Relaxed structures from a DFT study of Al(N(CH3)2)2 adsorbed on Al-terminated Al3Ti(110)

They can include metastable forms and reference structures, such as a clean host or a free molecule. Learned potentials proposed many of the starting structures, and made any amorphous part.

A slab (Al67C4H12N2Ti18), relaxed in rev-vdW-DF2 with the first 48 atoms held:
103
Lattice="10.842 0 0 -2.7105 12.9145 0 0 0 25" pbc="T T F"
Al 1.355 2.152 6
Al 4.066 2.152 6
Al 6.776 2.152 6
Al 9.487 2.152 6
Al -1.355 6.457 6
Al 1.355 6.457 6
Al 4.066 6.457 6
Al 6.776 6.457 6
Al -1.355 10.762 6
Al 1.355 10.762 6
Al 4.066 10.762 6
Al 6.776 10.762 6
Al 0 0 7.355
Ti 2.711 0 7.355
Al 5.421 0 7.355
Ti 8.132 0 7.355
Ti 0 4.305 7.355
Al 2.71 4.305 7.355
Ti 5.421 4.305 7.355
Al 8.132 4.305 7.355
Al 0 8.61 7.355
Ti 2.711 8.61 7.355
Al 5.421 8.61 7.355
Ti 8.131 8.61 7.355
Al 1.355 2.152 8.71
Al 4.066 2.152 8.71
Al 6.776 2.152 8.71
Al 9.487 2.152 8.71
Al -1.355 6.457 8.71
Al 1.355 6.457 8.71
Al 4.066 6.457 8.71
Al 6.776 6.457 8.71
Al -1.355 10.762 8.71
Al 1.355 10.762 8.71
Al 4.066 10.762 8.71
Al 6.776 10.762 8.71
Ti 0 0 10.066
Al 2.711 0 10.066
Ti 5.421 0 10.066
Al 8.132 0 10.066
Al 0 4.305 10.066
Ti 2.71 4.305 10.066
Al 5.421 4.305 10.066
Ti 8.132 4.305 10.066
Ti 0 8.61 10.066
Al 2.711 8.61 10.066
Ti 5.421 8.61 10.066
Al 8.131 8.61 10.066
Al 1.354 2.151 11.412
Al 4.066 2.152 11.408
Al 6.777 2.154 11.412
Al 9.487 2.152 11.419
Al 1.359 6.446 11.389
Al 9.483 6.445 11.443
Al 4.066 6.456 11.402
Al 6.773 6.459 11.383
Al -1.352 10.76 11.383
Al 1.355 10.764 11.402
Al 4.062 10.773 11.389
Al 6.779 10.775 11.443
Ti 8.131 8.61 12.71
Ti 0.01 4.313 12.805
Ti 5.427 4.311 12.783
Ti 2.71 8.61 12.771
Ti -0.006 12.909 12.783
Ti 5.41 12.907 12.805
Al 0.015 8.549 12.897
Al 5.405 8.671 12.897
Al 5.409 0.014 12.954
Al 2.721 4.291 12.954
Al 8.149 4.346 13.026
Al 8.113 12.874 13.026
Al 1.397 6.438 14.024
Al 4.07 6.472 14.046
Al 6.738 6.477 13.986
Al -1.319 10.744 13.986
Al 1.349 10.747 14.046
Al 4.023 10.781 14.024
Al 1.347 2.153 14.062
Al 4.065 2.152 14.065
Al 6.784 2.152 14.062
Al 9.486 2.153 14.072
Al -1.294 6.478 14.247
Al 6.713 10.742 14.246
Al 8.13 8.611 15.275
N 9.252 7.303 16.184
H 0.137 8.542 16.155
H 5.283 8.676 16.156
N 7.008 9.919 16.184
H 7.668 5.956 16.649
H -2.253 11.269 16.648
C -0.36 7.819 16.82
C 5.779 9.401 16.82
H 0.349 6.996 17.027
H 5.068 10.223 17.025
C 8.596 6.345 17.1
C 7.662 10.879 17.099
H 9.261 5.486 17.302
H 6.995 11.736 17.301
H -0.593 8.319 17.778
H 6.013 8.903 17.779
H 8.345 6.823 18.063
H 7.915 10.401 18.063

A slab (Al67C4H12N2Ti18), relaxed in rev-vdW-DF2 with the first 48 atoms held:
103
Lattice="10.842 0 0 -2.7105 12.9145 0 0 0 25" pbc="T T F"
Al 1.355 2.152 6
Al 4.066 2.152 6
Al 6.776 2.152 6
Al 9.487 2.152 6
Al -1.355 6.457 6
Al 1.355 6.457 6
Al 4.066 6.457 6
Al 6.776 6.457 6
Al -1.355 10.762 6
Al 1.355 10.762 6
Al 4.066 10.762 6
Al 6.776 10.762 6
Al 0 0 7.355
Ti 2.711 0 7.355
Al 5.421 0 7.355
Ti 8.132 0 7.355
Ti 0 4.305 7.355
Al 2.71 4.305 7.355
Ti 5.421 4.305 7.355
Al 8.132 4.305 7.355
Al 0 8.61 7.355
Ti 2.711 8.61 7.355
Al 5.421 8.61 7.355
Ti 8.131 8.61 7.355
Al 1.355 2.152 8.71
Al 4.066 2.152 8.71
Al 6.776 2.152 8.71
Al 9.487 2.152 8.71
Al -1.355 6.457 8.71
Al 1.355 6.457 8.71
Al 4.066 6.457 8.71
Al 6.776 6.457 8.71
Al -1.355 10.762 8.71
Al 1.355 10.762 8.71
Al 4.066 10.762 8.71
Al 6.776 10.762 8.71
Ti 0 0 10.066
Al 2.711 0 10.066
Ti 5.421 0 10.066
Al 8.132 0 10.066
Al 0 4.305 10.066
Ti 2.71 4.305 10.066
Al 5.421 4.305 10.066
Ti 8.132 4.305 10.066
Ti 0 8.61 10.066
Al 2.711 8.61 10.066
Ti 5.421 8.61 10.066
Al 8.131 8.61 10.066
Al 1.358 2.151 11.44
Al 4.07 2.154 11.368
Al 6.778 2.158 11.409
Al 9.489 2.153 11.373
Al 1.35 6.456 11.413
Al 4.059 6.455 11.409
Al 6.77 6.457 11.409
Al 9.481 6.461 11.411
Al -1.353 10.762 11.442
Al 1.359 10.761 11.365
Al 4.069 10.757 11.407
Al 6.779 10.761 11.375
Ti 2.736 0.001 12.795
Ti 8.148 -0.001 12.778
Ti -0.018 4.307 12.782
Ti 5.412 4.304 12.781
Ti 2.701 8.608 12.783
Ti 8.112 8.61 12.781
Al 5.463 0.002 12.884
Al 5.401 8.584 12.947
Al 2.704 4.296 12.973
Al 8.112 4.33 12.951
Al -0.007 8.617 12.979
Al -2.69 12.913 13.008
Al 4.086 2.124 13.967
Al 9.441 2.183 13.985
Al 6.73 10.73 13.986
Al 1.374 10.793 13.964
Al 6.766 2.153 14.061
Al 1.337 6.448 14.068
Al 4.048 6.458 14.065
Al 6.763 6.46 14.066
Al 9.474 6.461 14.066
Al 4.055 10.762 14.057
Al 1.292 2.297 14.216
Al -1.42 10.615 14.219
Al 2.132 0 15.317
N 1.498 1.644 16.196
N -1.21 11.271 16.198
H 10.292 1.107 16.424
H 7.581 11.801 16.425
H 3.486 2.385 16.469
H 0.779 10.536 16.471
C 0.232 1.668 16.956
C 2.5 2.415 16.964
H 2.199 3.474 17.049
H -0.505 9.441 17.048
C -0.207 10.502 16.965
C 8.367 11.248 16.96
H -0.121 2.707 17.082
H 8.018 10.208 17.093
H 0.365 1.224 17.959
H 2.619 2 17.982
H -0.091 10.914 17.983
H -2.344 11.699 17.959
